Relaxed structures: I4/mmm In(101) on Pmmn Cu3Ge(100)

10 cells of In(101) on 4 of Cu3Ge(100), with [11-1] along [01-1]; the film is strained by +3.9% and −4.8% in the plane and +1.3% along its normal. The learned potential PET-MAD placed the film on the substrate, for up to three pairs of terminations. DFT then relaxed up to 6 Å on each side of the interface, with the rest of the substrate held and the rest of the film rigid, and the same atoms of each slab alone.

The interface (Cu72Ge24In50), relaxed in r2SCAN+rVV10:
146
Lattice="4.5194 5.2182 0 -9.0388 10.4363 0 0 0 38.4" pbc="T T F"
Ge -0.773 2.613 7.353
Ge -5.293 7.831 7.353
Ge -0.773 7.831 7.353
Ge -5.293 13.049 7.353
Cu -3.01 3.897 7.5
Cu 1.51 3.897 7.5
Cu -0.752 5.222 7.486
Cu 3.767 5.222 7.486
Cu -3.007 6.544 7.499
Cu 1.512 6.544 7.499
Cu -7.529 9.116 7.5
Cu -3.01 9.116 7.5
Cu -5.272 10.44 7.486
Cu -0.752 10.44 7.486
Cu -7.527 11.762 7.499
Cu -3.007 11.763 7.499
Ge -3.721 5.221 9.52
Ge 0.799 5.221 9.52
Ge -8.24 10.439 9.52
Ge -3.721 10.439 9.52
Cu 0.712 2.611 9.563
Cu -1.502 3.891 9.551
Cu 3.018 3.891 9.551
Cu -1.502 6.551 9.553
Cu 3.017 6.551 9.553
Cu -3.807 7.829 9.563
Cu 0.712 7.829 9.563
Cu -6.021 9.109 9.551
Cu -1.502 9.109 9.551
Cu -6.022 11.769 9.553
Cu -1.503 11.769 9.553
Cu -3.807 13.047 9.563
Ge -0.779 2.609 11.636
Cu -2.999 3.921 11.606
Cu 1.52 3.921 11.606
Cu -0.733 5.218 11.604
Cu 3.786 5.218 11.604
Cu -2.998 6.516 11.607
Cu 1.521 6.516 11.607
Ge -5.298 7.828 11.636
Ge -0.779 7.828 11.636
Cu -7.519 9.139 11.606
Cu -2.999 9.139 11.606
Cu -5.252 10.437 11.604
Cu -0.733 10.437 11.604
Cu -7.518 11.735 11.607
Cu -2.998 11.735 11.607
Ge -5.298 13.046 11.636
Cu 0.762 2.615 13.703
Cu -1.52 3.907 13.7
Cu 2.997 3.907 13.698
Ge -3.736 5.216 13.698
Ge 0.781 5.207 13.688
Cu -1.515 6.526 13.703
Cu 3.009 6.528 13.687
Cu -3.76 7.824 13.71
Cu 0.753 7.833 13.71
Cu -6.039 9.119 13.698
Cu -1.516 9.124 13.705
Ge -8.246 10.43 13.687
Ge -3.733 10.429 13.699
Cu -1.516 11.738 13.71
Cu -6.029 11.752 13.697
Cu -3.757 13.039 13.721
Cu 1.541 6.502 15.747
Ge -0.761 2.627 15.781
Cu -2.969 3.921 15.782
Cu 1.539 3.913 15.806
Cu -0.738 5.226 15.795
Cu 3.787 5.201 15.759
Cu -2.983 6.522 15.81
Ge -5.281 7.823 15.798
Ge -0.784 7.828 15.808
Cu -7.488 9.139 15.785
Cu -2.978 9.137 15.79
Cu -0.734 10.434 15.804
Cu -5.245 10.45 15.759
Cu -2.964 11.736 15.824
Cu -7.515 11.754 15.771
Ge -5.28 13.069 15.813
Cu 3.018 6.522 17.814
Cu 0.772 7.825 17.815
Ge -8.253 10.431 17.829
Cu -6.024 11.76 17.844
Cu -1.478 3.875 17.917
Cu 3.009 3.904 17.942
Ge -3.707 5.192 17.866
Ge 0.773 5.235 17.864
Cu -3.759 7.828 17.927
Cu -6.025 9.143 17.851
Cu -1.498 9.108 17.915
Ge -3.751 10.393 17.859
Cu -3.748 13.039 17.92
Cu 0.782 2.598 17.959
Cu -1.505 6.517 17.98
Cu -1.504 11.759 17.995
In -0.726 2.014 20.244
In -2.376 7.914 20.303
In -5.414 8.241 20.271
In -4.496 14.208 20.313
In 1.567 4.045 20.398
In -1.93 4.861 20.423
In 0.684 7.038 20.382
In -0.489 10.326 20.424
In -6.682 11.212 20.382
In -3.422 11.401 20.425
In -8.602 10.561 23.022
In -0.429 3.225 23.101
In 1.824 5.751 23.118
In -4.523 6.782 23.108
In 0.927 8.898 23.107
In -2.308 9.46 23.085
In -5.42 9.873 23.068
In -6.291 13.046 23.108
In -1.353 6.369 23.174
In -3.162 12.644 23.209
In 0.781 1.728 25.867
In 3.04 4.338 25.867
In -0.123 4.859 25.867
In -3.287 5.381 25.867
In 2.136 7.468 25.867
In -1.027 7.99 25.867
In -4.191 8.512 25.867
In -7.354 9.034 25.867
In -1.931 11.121 25.867
In -5.094 11.643 25.867
In 1.206 3.617 28.529
In -1.958 4.139 28.529
In 3.465 6.226 28.529
In 0.302 6.748 28.529
In -2.862 7.27 28.529
In -6.025 7.792 28.529
In -0.602 9.879 28.529
In -3.766 10.401 28.529
In -6.929 10.923 28.529
In -4.669 13.532 28.529
In -0.578 2.85 31.245
In 1.681 5.459 31.245
In -1.482 5.981 31.245
In -4.646 6.503 31.245
In 0.778 8.59 31.245
In -2.386 9.112 31.245
In -5.55 9.634 31.245
In -8.713 10.155 31.245
In -3.29 12.243 31.245
In -6.453 12.765 31.245

The strained slab of I4/mmm In(101) alone (In50), relaxed in r2SCAN+rVV10:
50
Lattice="4.5194 5.2182 0 -9.0388 10.4363 0 0 0 24" pbc="T T F"
In -0.805 1.344 6.508
In 1.456 3.939 6.504
In -1.708 4.475 6.509
In 0.551 7.07 6.504
In -2.614 7.606 6.509
In -5.777 8.112 6.504
In -0.351 10.2 6.505
In -3.517 10.736 6.509
In -6.681 11.242 6.504
In -4.423 13.865 6.508
In -0.382 3.027 9.259
In 1.876 5.619 9.258
In -1.287 6.158 9.26
In -4.452 6.663 9.259
In 0.973 8.75 9.259
In -2.19 9.289 9.26
In -5.355 9.794 9.258
In -8.517 10.334 9.259
In -3.094 12.421 9.26
In -6.259 12.925 9.258
In 0.861 1.757 12.003
In 3.12 4.366 12.003
In -0.043 4.888 12.003
In -3.207 5.41 12.003
In 2.216 7.497 12.003
In -0.947 8.019 12.003
In -4.111 8.541 12.003
In -7.274 9.063 12.003
In -1.851 11.15 12.003
In -5.015 11.672 12.003
In 1.286 3.646 14.665
In -1.878 4.168 14.665
In 3.545 6.255 14.665
In 0.382 6.777 14.665
In -2.782 7.299 14.665
In -5.945 7.821 14.665
In -0.522 9.908 14.665
In -3.686 10.43 14.665
In -6.849 10.952 14.665
In -4.59 13.561 14.665
In -0.498 2.879 17.38
In 1.761 5.488 17.38
In -1.402 6.01 17.38
In -4.566 6.532 17.38
In 0.857 8.619 17.38
In -2.306 9.141 17.38
In -5.47 9.662 17.38
In -8.633 10.184 17.38
In -3.21 12.272 17.38
In -6.373 12.793 17.38
